Relaxed surfaces of LiPd4Au4 (I4/mmm)

Miller indices refer to the conventional cell with roughly a = 8.6 Å, c = 4.0 Å. A slab's termination, or an adsorbate's site, needn't be the most stable one. Unless it was free, the lattice is the bulk crystal's, which may come from another functional.

A (100) slab with OH added as an adsorbate (24 Au, 1 H, 6 Li, 1 O and 24 Pd atoms), relaxed in r2SCAN with the first 27 atoms held:
56
Lattice="7.983 0 0 0 8.4392 0 0 0 26.9389" pbc="T T F"
Li 7.981 0 5.989
Pd 0.001 2.856 6.105
Pd 0.001 5.583 6.105
Au 2 1.392 7.246
Au 5.988 1.391 7.245
Au 2 7.047 7.246
Au 5.988 7.048 7.245
Pd 2.016 4.22 7.381
Pd 5.972 4.22 7.384
Pd 3.992 0 8.628
Au 3.994 2.806 8.649
Au 3.994 5.634 8.649
Pd 0.004 0 8.712
Au 0.003 2.817 8.802
Au 0.003 5.623 8.802
Pd 2.016 1.395 10.11
Pd 5.969 1.396 10.108
Li 2.017 4.22 10.103
Li 5.971 4.22 10.107
Pd 2.016 7.044 10.11
Pd 5.969 7.043 10.108
Pd 4.004 0 11.494
Pd 7.97 0 11.523
Au 4.001 2.83 11.49
Au 7.975 2.826 11.533
Au 4.001 5.609 11.49
Au 7.975 5.613 11.533
Au 2.003 1.398 12.911
Pd 2.008 4.222 12.928
Pd 5.976 4.217 12.942
Au 2.004 7.046 12.906
Au 5.979 1.387 12.952
Au 5.98 7.048 12.96
Li 4.008 0.002 14.343
Li 7.967 0 14.349
Pd 4.004 2.826 14.333
Pd 7.969 2.826 14.333
Pd 4.013 5.613 14.339
Pd 7.96 5.612 14.339
Au 1.996 7.037 15.635
Au 1.992 1.402 15.664
Au 5.991 1.425 15.792
Pd 1.996 4.227 15.764
Pd 5.986 4.243 15.823
Au 5.987 7.041 15.815
Pd 3.992 0.026 17.048
Pd 0.01 0.032 17.058
Au 4.007 2.844 17.174
Au 7.968 2.855 17.178
Au 0.022 5.641 17.204
Au 3.97 5.636 17.206
Pd 1.999 7.148 18.348
Pd 1.987 1.457 18.416
Li 2.012 4.233 18.843
O 2.144 2.821 19.947
H 2.787 2.505 20.584

A (100) slab with O2H added as an adsorbate (24 Au, 1 H, 6 Li, 2 O and 24 Pd atoms), relaxed in r2SCAN with the first 27 atoms held:
57
Lattice="7.983 0 0 0 8.4392 0 0 0 26.9389" pbc="T T F"
Li 7.981 0 5.989
Pd 0.001 2.856 6.105
Pd 0.001 5.583 6.105
Au 2 1.392 7.246
Au 5.988 1.391 7.245
Au 2 7.047 7.246
Au 5.988 7.048 7.245
Pd 2.016 4.22 7.381
Pd 5.972 4.22 7.384
Pd 3.992 0 8.628
Au 3.994 2.806 8.649
Au 3.994 5.634 8.649
Pd 0.004 0 8.712
Au 0.003 2.817 8.802
Au 0.003 5.623 8.802
Pd 2.016 1.395 10.11
Pd 5.969 1.396 10.108
Li 2.017 4.22 10.103
Li 5.971 4.22 10.107
Pd 2.016 7.044 10.11
Pd 5.969 7.043 10.108
Pd 4.004 0 11.494
Pd 7.97 0 11.523
Au 4.001 2.83 11.49
Au 7.975 2.826 11.533
Au 4.001 5.609 11.49
Au 7.975 5.613 11.533
Au 2.002 1.397 12.914
Pd 2.01 4.221 12.927
Pd 5.975 4.217 12.941
Au 2.004 7.046 12.905
Au 5.98 1.387 12.951
Au 5.979 7.048 12.959
Li 4.006 0.002 14.341
Li 7.966 0 14.348
Pd 4.004 2.825 14.332
Pd 7.969 2.826 14.332
Pd 4.012 5.612 14.339
Pd 7.962 5.611 14.336
Au 1.995 7.04 15.634
Au 1.994 1.405 15.67
Au 5.984 1.425 15.79
Pd 1.996 4.226 15.763
Pd 5.987 4.241 15.823
Au 5.984 7.038 15.809
Pd 3.987 0.026 17.044
Pd 7.979 0.027 17.051
Au 4.006 2.851 17.178
Au 7.968 2.851 17.175
Au 0.022 5.641 17.194
Au 3.965 5.638 17.206
Pd 1.995 7.16 18.345
Pd 1.99 1.465 18.418
Li 2.03 4.221 18.885
O 2.15 2.688 20.045
H 0.25 2.924 20.352
O 0.991 3.545 20.358

A (100) slab (24 Au, 6 Li and 24 Pd atoms), relaxed in r2SCAN with the first 27 atoms held:
54
Lattice="7.983 0 0 0 8.4392 0 0 0 26.9389" pbc="T T F"
Li 7.981 0 5.989
Pd 0.001 2.856 6.105
Pd 0.001 5.583 6.105
Au 2 1.392 7.246
Au 5.988 1.391 7.245
Au 2 7.047 7.246
Au 5.988 7.048 7.245
Pd 2.016 4.22 7.381
Pd 5.972 4.22 7.384
Pd 3.992 0 8.628
Au 3.994 2.806 8.649
Au 3.994 5.634 8.649
Pd 0.004 0 8.712
Au 0.003 2.817 8.802
Au 0.003 5.623 8.802
Pd 2.016 1.395 10.11
Pd 5.969 1.396 10.108
Li 2.017 4.22 10.103
Li 5.971 4.22 10.107
Pd 2.016 7.044 10.11
Pd 5.969 7.043 10.108
Pd 4.004 0 11.494
Pd 7.97 0 11.523
Au 4.001 2.83 11.49
Au 7.975 2.826 11.533
Au 4.001 5.609 11.49
Au 7.975 5.613 11.533
Au 2.004 1.395 12.91
Pd 2.01 4.22 12.918
Pd 5.976 4.22 12.941
Au 2.004 7.045 12.91
Au 5.979 1.39 12.954
Au 5.979 7.049 12.953
Li 4.008 0 14.34
Li 7.967 0 14.343
Pd 4.011 2.825 14.337
Pd 7.965 2.826 14.334
Pd 4.011 5.614 14.336
Pd 7.965 5.613 14.334
Au 1.996 1.404 15.645
Au 1.996 7.036 15.644
Pd 1.997 4.22 15.741
Au 5.988 1.417 15.794
Pd 5.989 4.22 15.817
Au 5.988 7.024 15.794
Pd 4.015 0.001 17.059
Pd 7.962 0.001 17.063
Au 3.997 2.828 17.206
Au 7.981 2.827 17.202
Au 3.997 5.613 17.205
Au 7.981 5.614 17.202
Pd 1.999 1.363 18.339
Pd 1.998 7.078 18.34
Li 2.004 4.222 18.47
